Relaxed structures from a DFT study of a free-standing (101) film of 7 cation layers cut from non-polar orthorhombic (Pbcn) Hf0.5Zr0.5O2; indexed on a 4.9 × 5.7 × 5.2 Å cell, Hf and Zr in alternate planes, bare

They can include metastable forms, forms that only their symmetry keeps from distorting, and reference structures, such as a clean host or a free molecule. Many lattices were held, and may come from another functional. Learned potentials proposed many of the starting structures, and made any amorphous part.

A film (7 Hf, 28 O and 7 Zr atoms), relaxed in r2SCAN+rVV10:
42
Lattice="5.6945 0 0 0 7.185 0 0 0 25.5" pbc="T T F"
O 0.731 0.219 6.991
O 0.007 3.937 7.404
O 3.26 6.331 7.38
Hf 0.936 2.07 7.707
O 2.516 3.588 7.668
Zr 1.389 5.604 7.7
O 4.849 1.825 8.662
Zr 4.129 3.852 8.847
Hf 3.86 0.042 9.048
O 2.143 1.298 9.069
O 5.291 5.711 9.309
O 2.375 5.649 9.542
O 0.645 3.432 10.438
O 3.471 3.324 10.748
Zr 1.789 1.855 11.029
Hf 0.972 5.363 10.99
O 3.506 0.457 11.098
O 0.613 0.224 11.323
O 5.129 5.313 12.418
O 2.289 5.177 12.528
Zr 4.638 0.163 12.749
Hf 3.864 3.755 12.75
O 2.289 2.333 12.97
O 5.131 2.198 13.08
O 0.613 0.102 14.174
O 3.506 7.054 14.4
Hf 0.973 2.147 14.509
Zr 1.789 5.656 14.47
O 3.472 4.186 14.75
O 0.646 4.078 15.06
O 2.376 1.863 15.957
O 5.292 1.798 16.19
O 2.143 6.214 16.43
Hf 3.86 0.283 16.45
Zr 4.128 3.657 16.652
O 4.849 5.686 16.836
Zr 1.389 1.906 17.799
O 2.516 3.923 17.831
Hf 0.935 5.441 17.791
O 3.261 1.18 18.118
O 0.007 3.573 18.094
O 0.732 0.106 18.509

A film (7 Hf, 28 O and 7 Zr atoms), relaxed in r2SCAN+rVV10:
42
Lattice="5.6945 0 0 0 7.185 0 0 0 25.3" pbc="T T F"
O 2.511 7.036 6.986
O 5.61 6.88 7.089
O 0.469 3.401 7.214
Hf 0.994 1.401 7.41
O 3.151 4.242 7.513
Zr 1.372 5.299 7.547
Hf 3.89 7.054 8.583
O 5.141 1.524 8.701
O 2.437 1.623 8.751
Zr 4.432 3.498 8.837
O 5.204 5.442 9.144
O 2.201 5.883 9.282
O 0.661 3.419 10.302
O 3.486 3.352 10.607
O 3.573 0.412 10.743
Zr 1.87 1.819 10.752
Hf 0.967 5.372 10.813
O 0.653 0.233 11.134
O 5.123 5.331 12.216
O 2.288 5.169 12.33
Zr 4.601 0.186 12.468
Hf 3.871 3.772 12.613
O 2.307 2.287 12.717
O 5.105 2.191 12.874
O 0.572 0.095 13.954
O 3.478 7.052 14.145
Hf 0.979 2.123 14.258
Zr 1.741 5.659 14.255
O 3.438 4.189 14.571
O 0.614 4.056 14.789
O 2.381 1.873 15.712
O 5.312 1.778 15.968
Hf 3.861 0.271 16.18
O 2.121 6.222 16.206
Zr 4.118 3.62 16.46
O 4.846 5.681 16.618
Zr 1.389 1.898 17.56
O 2.502 3.923 17.617
Hf 0.928 5.445 17.581
O 3.285 1.211 17.847
O 0.003 3.565 17.872
O 0.763 0.104 18.314
